Relaxed point defects in NaTe (Pbcn)

Each is one defect in a periodic cell, named by the atoms that it adds and removes. Nearby atoms may have rearranged, and its site needn't be the most stable one. Unless it was free, the lattice is the bulk crystal's, which may come from another functional.

One Na vacancy (Na47Te48, charge -1), relaxed in r2SCAN+rVV10:
95
Lattice="0 9.8836 -9.0881 0 9.8836 9.0881 15.8591 0 0" pbc="T T T"
Te 13.766 11.238 -7.289
Na 10.955 9.722 -7.082
Na 1.788 8.18 -6.896
Te 7.936 10.6 -6.821
Na 14.096 8.156 -6.71
Na 4.926 9.724 -6.523
Te 2.141 11.257 -6.27
Na 8.4 8.11 -5.082
Na 15.505 13.008 -5.032
Te 11.957 12.381 -4.674
Te 11.83 7.456 -4.645
Te 7.937 4.947 -4.522
Te 0.014 9.857 -4.543
Te 4.021 12.347 -4.461
Te 3.873 7.375 -4.429
Na 0.471 6.718 -4.019
Na 7.424 11.693 -3.991
Te 10.027 3.559 -2.796
Te 13.737 8.488 -2.783
Te 10.024 13.427 -2.815
Na 12.845 5.088 -2.581
Na 12.833 14.952 -2.573
Na 10.945 10.053 -2.54
Na 6.094 6.677 -2.353
Te 0.001 4.228 -2.277
Te 7.889 9.19 -2.279
Te 15.79 14.184 -2.276
Na 6.089 16.512 -2.346
Na 9.698 6.64 -2.195
Na 14.232 11.556 -2.175
Na 9.717 16.512 -2.197
Na 2.966 14.652 -2.103
Na 3.003 5.096 -1.976
Na 4.726 10.197 -2.05
Te 2.061 8.617 -1.814
Te 5.825 3.578 -1.743
Te 5.861 13.438 -1.67
Na 8.4 1.803 -0.554
Na 15.429 6.741 -0.561
Na 15.367 16.621 -0.557
Na 8.399 11.664 -0.543
Te 11.867 2.414 -0.062
Te 11.945 7.348 -0.138
Te 11.861 12.272 -0.101
Te 11.952 17.264 -0.119
Te 7.918 4.956 0.01
Te 3.948 7.482 0.029
Te 0.022 9.866 0.019
Te 7.93 14.833 0.019
Te 0.027 19.749 -0.012
Te 3.91 2.514 0.127
Te 3.994 17.314 0.075
Te 3.963 12.401 0.237
Na 0.632 12.965 0.394
Na 7.429 8.111 0.533
Na 0.468 3.128 0.557
Na 7.454 17.975 0.556
Te 10.026 6.323 1.748
Te 13.717 11.247 1.813
Te 10.049 16.223 1.769
Na 12.865 14.652 1.915
Na 12.85 4.774 2.013
Na 10.942 9.711 1.977
Na 6.128 3.253 2.209
Na 1.789 8.185 2.195
Te 0.019 15.487 2.24
Te 0.002 5.625 2.269
Na 14.074 8.167 2.31
Te 7.95 10.591 2.283
Na 6.184 13.149 2.257
Na 9.735 13.139 2.333
Na 9.717 3.256 2.359
Na 4.92 9.75 2.498
Na 3.045 14.673 2.533
Na 3.018 4.812 2.57
Te 5.832 6.337 2.783
Te 2.13 11.25 2.8
Te 5.833 16.23 2.823
Na 8.4 8.099 3.994
Na 15.411 13.019 3.972
Te 11.838 7.473 4.445
Te 11.953 12.404 4.402
Te 7.907 4.959 4.525
Te 3.903 7.365 4.646
Te 15.842 9.873 4.556
Te 4.02 12.302 4.665
Na 0.446 6.733 5.097
Na 7.453 11.669 5.1
Te 13.714 8.537 6.309
Na 10.927 10.079 6.513
Na 1.793 11.575 6.742
Te 7.922 9.171 6.821
Na 14.066 11.588 6.89
Na 4.913 10.04 7.096
Te 2.122 8.497 7.301

One Te vacancy (Na48Te47, charge +2), relaxed in r2SCAN+rVV10:
95
Lattice="0 9.8836 -9.0881 0 9.8836 9.0881 15.8591 0 0" pbc="T T T"
Te 0.087 9.915 -9.025
Te 13.759 11.231 -7.299
Na 10.934 9.761 -7.126
Na 1.742 8.223 -6.917
Na 14.025 8.137 -6.789
Te 7.973 10.59 -6.835
Na 5.037 9.716 -6.48
Na 8.37 8.113 -5.076
Na 15.172 13.054 -5.014
Te 11.943 12.396 -4.666
Te 11.808 7.482 -4.616
Te 7.918 4.937 -4.497
Te 15.712 9.797 -4.512
Te 3.887 7.432 -4.436
Te 4.221 12.296 -4.313
Na 0.57 6.665 -4.046
Na 7.569 11.664 -4.03
Te 13.768 8.595 -2.875
Te 10.038 3.577 -2.791
Te 10.051 13.489 -2.8
Na 12.853 5.053 -2.577
Na 10.886 10.098 -2.581
Na 12.852 14.987 -2.546
Na 6.128 6.646 -2.352
Na 1.789 11.561 -2.372
Na 6.152 16.516 -2.35
Te -0.001 4.231 -2.304
Te 7.933 9.191 -2.265
Te 0.007 14.111 -2.263
Na 9.727 16.59 -2.279
Na 9.724 6.659 -2.146
Na 14.015 11.661 -2.12
Te 5.534 13.354 -2.062
Na 2.999 5.101 -1.931
Na 4.927 9.951 -1.941
Te 2.089 8.48 -1.771
Na 2.922 15.099 -1.838
Te 5.765 3.541 -1.658
Na 8.418 1.793 -0.564
Na 8.406 11.701 -0.56
Na 15.417 16.635 -0.562
Na 15.441 6.673 -0.515
Te 11.883 2.406 -0.086
Te 12.009 7.332 -0.054
Te 11.804 12.305 -0.076
Te 11.921 17.235 -0.12
Te 7.928 4.942 0.004
Te 15.779 9.848 -0.023
Te 8.066 14.914 0.027
Te 4 7.466 0.082
Te 3.845 12.374 0.103
Te 4.036 17.396 0.139
Te 3.866 2.458 0.152
Na 0.473 3.136 0.482
Na 7.455 8.11 0.537
Na 7.376 18.03 0.516
Na 0.464 13.007 0.551
Te 10.046 6.303 1.746
Te 9.993 16.142 1.677
Te 13.706 11.228 1.76
Na 12.86 4.771 1.928
Na 10.929 9.717 2.004
Na 12.863 14.612 1.958
Na 6.193 3.252 2.197
Na 1.793 8.187 2.199
Te 7.912 10.609 2.247
Na 6.128 13.143 2.193
Te 15.845 15.523 2.247
Na 9.771 3.22 2.306
Te 0.055 5.55 2.29
Na 14.095 8.126 2.358
Na 9.717 13.07 2.407
Na 3.008 14.736 2.527
Na 3.075 4.844 2.601
Na 4.933 9.714 2.617
Te 2.145 11.275 2.739
Te 5.842 6.335 2.786
Te 5.827 16.243 2.82
Na 8.379 8.147 3.978
Na 15.392 13.012 3.973
Te 11.856 7.456 4.444
Te 11.952 12.405 4.43
Te 7.982 4.995 4.5
Te 15.824 9.837 4.541
Te 4.011 12.33 4.6
Te 3.931 7.365 4.678
Na 0.523 6.707 5.08
Na 7.455 11.661 5.079
Te 13.745 8.499 6.281
Na 10.93 10.086 6.508
Na 1.794 11.575 6.672
Te 7.931 9.194 6.804
Na 14.073 11.575 6.89
Na 4.924 10.014 7.043
Te 2.141 8.516 7.337

One Te vacancy (Na48Te47, charge -2), relaxed in r2SCAN+rVV10:
95
Lattice="0 9.8836 -9.0881 0 9.8836 9.0881 15.8591 0 0" pbc="T T T"
Te 13.886 11.222 -7.155
Na 10.995 9.762 -7.078
Na 1.753 8.386 -6.857
Te 7.975 10.572 -6.821
Na 14.081 8.187 -6.663
Na 4.972 9.788 -6.402
Na 8.402 8.034 -5.078
Na 15.173 13.16 -5.015
Te 0.122 10.181 -4.94
Te 11.775 7.435 -4.725
Te 11.935 12.402 -4.663
Te 4.195 12.185 -4.505
Te 8.005 4.832 -4.411
Te 3.917 7.371 -4.448
Te 7.908 14.743 -4.371
Na 0.367 6.927 -4
Na 7.396 11.612 -4.044
Te 10.042 3.584 -2.735
Na 12.868 5.14 -2.711
Te 13.696 8.427 -2.655
Na 10.967 10.014 -2.652
Na 1.829 11.626 -2.683
Te 10 13.412 -2.738
Na 12.802 14.949 -2.498
Te 0.005 4.259 -2.295
Na 6.139 6.622 -2.336
Te 7.933 9.165 -2.258
Na 6.084 16.592 -2.275
Na 14.157 11.45 -2.248
Te 15.826 14.15 -2.244
Na 3.006 5.096 -2.055
Na 9.733 6.632 -2.071
Na 4.876 10.051 -2.084
Na 9.674 16.475 -2.059
Te 5.765 13.487 -2.004
Te 5.788 3.553 -1.767
Na 2.946 15.034 -1.819
Te 2.088 8.563 -1.734
Na 15.44 6.747 -0.557
Na 8.295 11.69 -0.561
Na 8.429 1.831 -0.521
Na 15.344 16.664 -0.531
Te 12.171 7.377 -0.359
Te 11.87 12.233 -0.066
Te 7.69 14.757 -0.062
Te 12.011 17.274 -0.117
Te 11.813 2.311 -0.04
Te 3.876 12.44 -0.02
Te 3.871 2.517 0.075
Te 4.027 7.471 0.113
Te 0.082 9.885 0.064
Te 7.981 5.003 0.159
Te 4.029 17.392 0.22
Na 0.514 3.09 0.53
Na 0.513 13.007 0.517
Na 7.446 8.092 0.576
Na 7.564 17.928 0.592
Na 12.806 4.767 1.691
Na 10.873 9.59 1.736
Te 10.014 6.346 1.805
Te 13.711 11.213 1.879
Na 12.861 14.656 1.936
Te 10.165 16.286 1.871
Na 6.11 3.214 2.194
Na 1.804 8.122 2.204
Na 6.074 13.107 2.161
Te 0.03 5.589 2.265
Na 14.018 8.115 2.344
Te 7.92 10.583 2.281
Na 9.69 13.184 2.276
Te 0.018 15.543 2.27
Na 9.719 3.292 2.386
Na 3.01 14.727 2.547
Na 4.93 9.673 2.581
Te 2.154 11.233 2.692
Te 5.786 16.218 2.695
Na 3.047 4.675 2.843
Te 5.795 6.306 2.801
Na 8.447 8.028 4.012
Na 15.4 13.063 3.986
Te 0.037 9.939 4.41
Te 11.929 12.421 4.414
Te 11.801 7.407 4.51
Te 4.014 12.295 4.621
Te 3.879 7.356 4.683
Na 0.426 6.773 5.103
Na 7.405 11.638 5.089
Te 13.739 8.522 6.301
Na 10.95 10.017 6.588
Na 1.785 11.574 6.676
Te 7.924 9.185 6.836
Na 14.037 11.604 6.931
Na 4.914 10.074 7.187
Te 2.123 8.511 7.327
Te 0.079 9.882 9.03

One Te vacancy (Na48Te47, charge -4), loosely relaxed in r2SCAN+rVV10:
95
Lattice="0 9.8836 -9.0881 0 9.8836 9.0881 15.8591 0 0" pbc="T T T"
Te 13.785 11.225 -7.216
Na 10.986 9.766 -7.12
Na 1.878 8.987 -7.022
Te 7.943 10.599 -6.9
Na 14.12 8.169 -6.695
Na 4.967 9.808 -6.321
Na 8.382 8.117 -5.078
Na 15.061 13.134 -5.011
Te 0.006 10.171 -4.907
Te 11.811 7.484 -4.733
Te 11.828 12.428 -4.641
Te 4.017 7.37 -4.461
Te 7.877 14.745 -4.387
Te 4.246 12.201 -4.343
Na 7.438 11.641 -4.095
Na 0.504 6.947 -4.042
Te 10.052 3.681 -2.864
Na 12.961 5.195 -2.764
Na 1.791 11.577 -2.651
Te 13.826 8.457 -2.604
Na 11.017 9.983 -2.6
Te 9.959 13.471 -2.645
Na 12.761 15.032 -2.627
Na 6.258 6.436 -2.43
Te 0.103 4.247 -2.257
Te 7.943 9.178 -2.254
Na 6.057 16.588 -2.269
Na 14.126 11.458 -2.178
Te 15.778 14.116 -2.234
Na 4.886 9.972 -2.08
Te 5.689 13.436 -2.054
Na 9.698 16.54 -2.089
Na 3.168 5.002 -2.019
Na 9.789 6.673 -2.018
Na 2.913 14.995 -1.818
Te 2.124 8.528 -1.701
Te 5.852 3.446 -1.613
Na 8.509 1.863 -0.612
Na 15.501 6.725 -0.534
Na 8.16 11.704 -0.54
Na 15.279 16.602 -0.521
Te 12.269 7.421 -0.411
Te 11.786 2.377 -0.109
Te 7.927 4.971 -0.014
Te 11.87 12.184 -0.042
Te 3.869 12.408 0.009
Te 7.746 14.784 -0.028
Te 11.962 17.211 -0.023
Te 0.135 9.897 0.106
Te 4.05 7.428 0.155
Te 3.966 17.303 0.16
Na 0.365 3.018 0.611
Na 7.374 8.054 0.592
Na 0.58 13.01 0.556
Na 7.761 17.889 0.569
Te 3.154 1.87 0.983
Na 5.86 3.123 1.688
Na 12.729 4.866 1.651
Na 10.849 9.533 1.681
Te 9.959 6.424 1.769
Te 13.759 11.194 1.903
Na 12.912 14.62 1.904
Te 10.193 16.22 2.089
Na 6.038 13.104 2.162
Na 9.717 13.107 2.232
Na 9.616 3.4 2.342
Te 15.805 5.59 2.308
Na 1.801 8.116 2.259
Na 14.017 8.122 2.337
Te 7.872 10.575 2.332
Te 0.044 15.535 2.275
Na 3.027 14.802 2.609
Te 5.848 16.217 2.574
Te 2.175 11.247 2.745
Na 2.897 4.433 2.838
Te 5.752 6.137 2.778
Na 4.914 9.621 2.879
Na 8.407 7.981 4.008
Na 15.54 13.057 4.016
Te 11.738 7.463 4.404
Te 12.013 12.493 4.367
Te 8.123 14.833 4.43
Te 15.839 9.909 4.488
Te 3.805 7.156 4.665
Te 4.018 12.364 4.705
Na 0.389 6.758 5.127
Na 7.272 11.771 5.166
Te 13.689 8.53 6.295
Na 10.922 10.097 6.342
Te 7.908 9.195 6.816
Na 14.056 11.628 6.88
Na 1.92 11.559 6.964
Te 2.084 8.474 7.277
Na 5.037 10.29 8.02
Te 15.72 9.761 8.924

One interstitial Na atom (Na49Te48, charge +1), relaxed in r2SCAN+rVV10:
97
Lattice="0 9.8836 -9.0881 0 9.8836 9.0881 15.8591 0 0" pbc="T T T"
Te 0.045 9.894 -9.065
Te 13.77 11.252 -7.293
Na 10.981 9.755 -7.049
Na 1.835 8.196 -6.87
Te 7.844 10.578 -6.881
Na 14.075 8.185 -6.742
Te 2.178 11.254 -6.295
Na 5.04 9.637 -5.788
Na 8.485 8.085 -5.086
Na 15.397 13.047 -5.072
Te 11.917 12.391 -4.652
Te 11.849 7.478 -4.642
Te 7.95 4.963 -4.538
Te 0.003 9.897 -4.533
Te 4.031 12.319 -4.397
Te 3.84 7.25 -4.32
Na 0.445 6.725 -3.992
Na 7.523 11.711 -3.984
Te 10.082 3.576 -2.825
Te 13.75 8.521 -2.778
Te 10.028 13.461 -2.769
Na 12.864 5.118 -2.573
Na 12.849 14.988 -2.558
Na 10.945 10.031 -2.517
Te 15.847 4.251 -2.255
Na 6.147 6.611 -2.326
Te 7.903 9.185 -2.304
Na 1.779 11.593 -2.338
Te 15.856 14.137 -2.256
Na 6.116 16.471 -2.308
Na 9.72 6.629 -2.187
Na 14.066 11.588 -2.197
Na 9.713 16.535 -2.191
Na 2.985 5.1 -1.943
Na 4.924 10.061 -1.873
Na 2.998 14.973 -1.91
Te 2.116 8.522 -1.776
Te 5.828 3.543 -1.67
Te 5.85 13.432 -1.719
Na 8.662 1.859 -0.545
Na 15.375 6.744 -0.526
Na 8.417 11.648 -0.529
Na 15.391 16.651 -0.543
Na 5.633 0.361 -0.093
Te 11.883 2.425 -0.069
Te 11.953 7.398 -0.128
Te 11.837 12.288 -0.087
Te 11.926 17.274 -0.101
Te 7.92 4.936 0.025
Te 15.855 9.892 0.016
Te 7.941 14.772 0.006
Te 4.012 7.468 0.083
Te 4.074 17.359 0.138
Te 3.792 2.703 0.21
Te 3.906 12.429 0.152
Na 7.562 8.1 0.539
Na 0.397 3.169 0.566
Na 0.427 13.043 0.558
Na 7.669 17.817 0.615
Te 10.053 6.355 1.753
Te 13.739 11.263 1.774
Te 10.07 16.164 1.793
Na 12.876 14.661 1.941
Na 12.833 4.799 2.001
Na 10.935 9.719 2.004
Na 4.871 9.821 2.089
Na 1.771 8.175 2.203
Na 6.145 13.176 2.233
Na 6.085 3.263 2.268
Te 15.828 5.655 2.295
Te 7.896 10.594 2.305
Te 0.01 15.545 2.267
Na 9.712 3.288 2.369
Na 14.065 8.196 2.354
Na 9.738 13.103 2.354
Na 3.012 14.731 2.494
Na 2.962 4.811 2.57
Te 5.862 6.302 2.717
Te 2.101 11.269 2.745
Te 5.83 16.221 2.875
Na 8.364 8.102 4.016
Na 15.418 13.054 4.015
Te 11.991 12.398 4.397
Te 7.943 4.957 4.548
Te 11.825 7.493 4.469
Te 3.899 7.197 4.585
Te 15.855 9.879 4.566
Te 3.953 12.415 4.581
Na 0.462 6.748 5.113
Na 7.547 11.767 5.119
Na 4.838 9.766 5.828
Te 13.744 8.521 6.321
Na 10.934 10.065 6.432
Na 1.822 11.616 6.79
Te 7.807 9.219 6.865
Na 14.082 11.586 6.892
Te 2.206 8.539 7.344

One interstitial Te atom (Na48Te49, charge +2), loosely relaxed in r2SCAN+rVV10:
97
Lattice="0 9.8836 -9.0881 0 9.8836 9.0881 15.8591 0 0" pbc="T T T"
Te 13.684 11.155 -7.26
Na 10.9 9.657 -7.198
Na 1.793 8.229 -6.928
Na 14.065 8.104 -6.819
Te 7.977 10.601 -6.801
Na 5.034 9.678 -6.495
Te 2.189 11.384 -6.433
Na 8.434 8.105 -5.097
Na 15.27 12.921 -5.101
Te 11.844 7.478 -4.698
Te 11.968 12.427 -4.651
Te 8.034 4.948 -4.535
Te 15.793 9.827 -4.532
Te 3.943 7.33 -4.449
Te 4.125 12.097 -4.442
Na 0.454 6.706 -4.096
Na 7.538 11.688 -3.996
Te 13.767 8.523 -2.866
Te 10.122 3.584 -2.779
Na 12.894 5.109 -2.763
Te 10.018 13.458 -2.811
Na 3.058 4.884 -2.56
Na 10.927 10.088 -2.619
Na 12.86 14.91 -2.529
Te 15.85 4.237 -2.414
Na 6.199 6.639 -2.386
Te 0.177 14.119 -2.386
Te 7.905 9.162 -2.259
Na 1.823 11.479 -2.346
Na 6.18 16.472 -2.31
Na 9.787 6.67 -2.193
Na 4.891 9.964 -2.158
Na 14.119 11.583 -2.196
Na 9.746 16.518 -2.224
Te 6.01 3.586 -2.029
Te 2.083 8.28 -1.766
Te 5.791 13.404 -1.758
Na 2.989 14.994 -1.328
Na 15.333 6.669 -0.568
Na 8.381 11.673 -0.578
Na 15.41 16.612 -0.586
Na 8.351 1.774 -0.537
Te 11.862 12.344 -0.196
Te 11.985 17.214 -0.165
Te 4.425 2.207 -0.086
Te 11.923 2.449 -0.076
Te 8.007 4.951 -0.068
Te 11.988 7.347 -0.06
Te 15.841 0.036 0.02
Te 15.83 9.821 -0.002
Te 7.933 14.8 -0.036
Te 3.765 6.92 0.062
Te 3.931 12.275 0.142
Te 4.098 17.452 0.155
Na 15.572 3.219 0.371
Na 0.47 12.99 0.487
Na 7.481 18 0.532
Na 7.623 8.09 0.571
Te 2.597 4.244 1.052
Te 10.021 6.296 1.75
Te 13.767 11.292 1.658
Te 10.03 16.197 1.684
Na 12.861 14.666 1.929
Na 10.985 9.758 1.971
Na 12.74 4.851 2.165
Te 7.991 10.609 2.244
Na 6.187 13.123 2.185
Te 0.063 15.504 2.175
Na 9.748 3.207 2.317
Na 6.129 3.335 2.28
Na 1.827 8.14 2.276
Na 14.063 8.269 2.349
Na 9.772 13.137 2.271
Te 15.824 5.633 2.364
Na 3.061 14.679 2.524
Na 5.038 9.8 2.688
Te 2.095 11.21 2.718
Te 5.87 6.427 2.792
Te 5.885 16.186 2.786
Na 15.386 13.013 3.895
Na 8.465 8.139 4
Na 2.565 4.721 4.164
Te 11.949 12.379 4.376
Te 7.926 5.019 4.481
Te 11.904 7.428 4.463
Te 0.01 9.895 4.532
Te 3.995 12.278 4.56
Te 3.96 7.431 4.701
Na 7.773 11.657 5.062
Na 0.335 6.88 5.195
Te 13.749 8.521 6.341
Na 4.946 9.88 6.629
Na 10.977 10.049 6.622
Na 14.036 11.597 6.738
Te 7.972 9.169 6.809
Na 1.79 11.572 6.809
Te 2.155 8.517 7.374

One interstitial Te atom (Na48Te49, charge +4), relaxed in r2SCAN+rVV10:
97
Lattice="0 9.8836 -9.0881 0 9.8836 9.0881 15.8591 0 0" pbc="T T T"
Te 13.714 11.38 -7.392
Na 10.816 9.709 -7.235
Na 1.739 8.191 -6.776
Te 7.875 10.586 -6.823
Na 14.008 8.149 -6.63
Na 4.925 9.715 -6.538
Te 2.061 11.268 -6.02
Na 8.344 8.106 -5.061
Na 15.207 12.958 -4.954
Te 11.955 12.412 -4.708
Te 11.793 7.38 -4.564
Te 7.87 4.933 -4.486
Te 3.944 7.49 -4.439
Te 15.667 9.824 -4.435
Na 7.535 11.611 -3.986
Te 4.273 12.376 -4.035
Na 0.312 6.766 -3.892
Na 3.052 4.813 -3.347
Te 10.019 13.432 -2.871
Te 9.967 3.541 -2.729
Te 13.646 8.472 -2.716
Na 10.878 10.062 -2.611
Na 12.766 5.004 -2.499
Na 12.811 14.893 -2.459
Na 6.101 6.664 -2.282
Na 1.766 11.503 -2.291
Te 0.023 14.08 -2.258
Na 6.167 16.442 -2.348
Te 7.953 9.158 -2.247
Na 9.731 16.543 -2.238
Te 0.112 4.127 -2.102
Na 9.676 6.622 -2.143
Na 14.015 11.569 -2.118
Na 4.976 9.978 -1.919
Te 5.777 13.335 -1.757
Na 3 14.904 -1.783
Te 5.633 3.567 -1.728
Te 2.076 8.426 -1.698
Na 8.232 1.782 -0.551
Na 15.176 6.713 -0.512
Na 8.451 11.659 -0.533
Na 15.26 16.396 -0.441
Te 11.797 2.48 -0.147
Na 2.487 5.154 -0.094
Te 11.81 12.358 -0.076
Te 11.973 17.233 -0.074
Te 0.02 19.573 -0.134
Te 7.799 4.934 0.047
Te 11.927 7.257 -0.036
Te 15.793 9.804 0.02
Te 8.117 14.905 0.06
Te 3.919 2.346 0.203
Te 4.096 7.627 0.153
Te 3.881 12.34 0.185
Te 3.997 17.324 0.176
Na 7.393 18.002 0.531
Na 7.506 8.117 0.557
Na 0.319 12.986 0.595
Te 0.66 2.576 0.811
Te 10.019 16.178 1.742
Te 9.939 6.242 1.765
Te 13.657 11.258 1.775
Na 10.88 9.678 1.9
Na 12.762 4.81 2.057
Na 12.847 14.653 2.147
Na 3.055 14.767 2.119
Te 0.196 5.383 2.167
Na 1.853 8.153 2.234
Na 6.184 13.141 2.2
Na 9.666 3.196 2.34
Na 6.114 3.254 2.332
Na 13.991 8.205 2.343
Te 7.94 10.595 2.277
Na 9.719 13.093 2.397
Te 0.017 15.489 2.412
Na 4.941 9.777 2.459
Te 2.033 11.196 2.667
Te 5.741 6.306 2.806
Te 5.834 16.222 2.82
Na 2.951 4.69 3.457
Na 8.324 8.1 3.992
Na 15.387 12.93 4.031
Te 11.854 7.332 4.441
Te 7.93 4.95 4.536
Te 15.811 9.759 4.51
Te 3.982 12.127 4.505
Te 11.93 12.421 4.486
Te 3.885 7.396 4.704
Na 0.418 6.688 5.143
Na 7.465 11.656 5.083
Te 13.713 8.42 6.281
Na 10.873 10.032 6.407
Na 1.803 11.436 6.593
Te 7.915 9.156 6.817
Na 4.931 9.919 6.859
Na 13.991 11.499 6.857
Te 2.107 8.438 7.383

One interstitial Te atom (Na48Te49, charge -2), loosely relaxed in r2SCAN+rVV10:
97
Lattice="0 9.8836 -9.0881 0 9.8836 9.0881 15.8591 0 0" pbc="T T T"
Te 0.243 9.893 -8.96
Na 1.831 8.083 -6.858
Na 14.035 8.199 -6.827
Te 14.087 11.386 -6.833
Te 7.779 10.571 -6.66
Na 10.897 9.832 -6.595
Te 2.258 11.197 -6.412
Na 4.913 9.591 -6.33
Na 8.307 8.013 -5.05
Na 0.133 13.092 -5.05
Te 11.812 7.484 -4.644
Te 0.069 9.861 -4.582
Te 11.848 12.363 -4.634
Te 8.045 4.919 -4.466
Te 3.845 7.245 -4.454
Te 3.959 12.375 -4.4
Na 0.467 6.713 -4.028
Na 7.295 11.742 -3.912
Na 12.867 5.079 -2.872
Te 9.916 3.513 -2.789
Te 13.769 8.536 -2.774
Te 9.907 13.474 -2.797
Na 10.929 9.963 -2.453
Te 0.03 4.204 -2.369
Na 12.797 14.964 -2.431
Na 6.138 16.447 -2.354
Na 6.1 6.663 -2.305
Te 7.903 9.194 -2.25
Na 1.797 11.574 -2.276
Na 14.011 11.619 -2.301
Te 15.835 14.13 -2.259
Na 9.714 16.546 -2.167
Te 5.703 3.585 -2.141
Na 9.655 6.557 -2.041
Na 2.958 5.108 -1.938
Na 3.006 14.992 -1.933
Te 2.068 8.482 -1.781
Na 4.932 10.09 -1.72
Te 5.788 13.427 -1.565
Na 15.188 6.602 -0.56
Na 15.44 16.666 -0.553
Na 7.749 1.846 -0.453
Na 8.392 11.736 -0.543
Te 10.859 1.327 -0.274
Te 15.773 9.747 -0.174
Te 12.059 17.182 -0.224
Te 3.968 2.517 -0.066
Te 11.936 7.407 -0.092
Te 11.767 12.319 -0.141
Te 7.67 4.993 0.09
Te 3.989 7.469 0.112
Te 7.917 14.902 0.103
Te 3.718 12.346 0.243
Te 4.06 17.316 0.185
Te 12.785 3.179 0.27
Na 0.643 3.154 0.48
Na 0.362 12.976 0.54
Na 7.65 8.082 0.563
Na 7.435 18.04 0.583
Te 13.654 11.277 1.743
Te 10.057 16.302 1.721
Na 12.809 14.698 1.813
Na 10.91 9.744 1.944
Te 10.18 6.403 1.974
Na 9.659 3.27 2.103
Na 1.74 8.237 2.166
Na 6.085 13.127 2.199
Na 6.01 3.196 2.257
Te 0.045 5.65 2.252
Na 14.036 8.198 2.272
Te 7.914 10.607 2.259
Na 9.679 13.219 2.324
Te 15.797 15.515 2.255
Na 3.069 4.9 2.569
Te 5.888 6.28 2.561
Na 4.81 9.78 2.598
Te 1.944 11.258 2.637
Te 5.712 16.174 2.644
Na 12.911 4.944 2.836
Na 2.896 14.489 2.768
Na 15.342 12.993 3.928
Na 8.245 8.073 3.986
Te 11.754 7.421 4.306
Te 15.714 9.885 4.393
Te 11.911 12.443 4.366
Te 7.945 4.938 4.504
Te 3.953 7.353 4.601
Te 4.206 12.292 4.754
Na 0.439 6.829 5.109
Na 7.476 11.644 5.061
Na 10.944 9.902 6.031
Te 13.821 8.472 6.422
Na 1.793 11.517 6.505
Te 7.918 9.183 6.833
Na 4.841 9.911 6.887
Na 14.081 11.461 6.979
Te 2.074 8.521 7.369

One interstitial Te atom (Na48Te49, charge -4), loosely relaxed in r2SCAN+rVV10:
97
Lattice="0 9.8836 -9.0881 0 9.8836 9.0881 15.8591 0 0" pbc="T T T"
Te 0.121 9.865 -8.914
Na 13.885 8.012 -6.895
Na 1.795 8.157 -6.856
Te 7.823 10.545 -6.747
Te 14.148 11.039 -6.651
Te 2.256 11.273 -6.454
Na 4.928 9.634 -6.363
Na 11.026 9.953 -6.334
Na 8.362 7.988 -5.109
Na 15.837 13.094 -5.047
Te 11.774 7.428 -4.599
Te 15.804 9.88 -4.554
Te 11.928 12.419 -4.547
Te 7.653 14.83 -4.487
Te 3.799 7.35 -4.399
Te 4.003 12.345 -4.443
Na 0.271 6.754 -4.066
Na 7.452 11.708 -3.965
Na 12.851 4.948 -3.004
Te 9.95 3.462 -2.94
Na 12.846 15.024 -2.679
Te 13.594 8.502 -2.631
Te 10.058 13.34 -2.548
Te 0.161 4.27 -2.415
Na 6.109 6.591 -2.368
Na 6.028 16.585 -2.364
Te 7.857 9.147 -2.314
Na 10.862 9.969 -2.302
Na 1.83 11.624 -2.307
Na 9.609 16.412 -2.298
Na 14.019 11.609 -2.21
Te 0.015 14.129 -2.228
Na 9.71 6.505 -2.08
Te 1.825 8.593 -2.121
Te 5.671 3.565 -1.856
Na 4.759 9.905 -1.908
Te 5.823 13.53 -1.846
Na 3 14.998 -1.783
Na 2.956 5.367 -1.696
Na 8.077 1.891 -0.566
Na 8.21 11.664 -0.556
Na 15.426 16.688 -0.591
Na 15.12 6.622 -0.545
Te 13.036 3.375 -0.391
Te 11.667 12.283 -0.265
Te 11.991 17.087 -0.299
Te 11.961 7.584 -0.224
Te 15.722 9.81 -0.146
Te 7.926 14.837 0.008
Te 7.792 4.994 0.08
Te 3.909 12.418 0.1
Te 10.966 1.627 0.194
Te 4.05 17.383 0.16
Te 3.75 2.547 0.254
Te 4.205 7.53 0.262
Na 0.238 3.122 0.534
Na 7.467 8.107 0.517
Na 0.478 12.915 0.573
Na 7.511 17.959 0.563
Na 12.903 14.51 1.569
Te 10.081 16.164 1.706
Te 10.034 6.39 1.808
Te 13.757 11.263 1.776
Na 1.765 8.275 1.995
Na 10.931 9.757 1.96
Na 6.13 13.191 2.22
Te 15.832 15.496 2.222
Na 6.064 3.23 2.257
Na 12.822 4.864 2.315
Te 0.016 5.699 2.288
Te 7.899 10.587 2.263
Na 9.724 13.114 2.297
Na 9.56 3.329 2.421
Na 3.007 4.857 2.526
Na 14.059 8.272 2.502
Te 5.729 6.339 2.557
Na 4.867 9.771 2.571
Te 2.109 11.285 2.762
Na 2.949 14.574 2.85
Te 5.763 16.239 2.777
Na 15.389 12.933 3.91
Na 8.261 8.021 3.973
Te 11.589 7.347 4.249
Te 11.971 12.269 4.289
Te 0.186 9.867 4.53
Te 8.035 14.772 4.52
Te 3.88 7.378 4.572
Te 4.256 12.353 4.816
Na 0.577 6.779 5.099
Na 7.421 11.652 5.073
Te 13.78 8.34 6.294
Na 10.942 9.872 6.583
Na 1.904 11.634 6.715
Te 7.861 9.16 6.81
Na 14.258 11.334 6.79
Te 2.143 8.566 7.347
Na 4.92 10.108 7.261
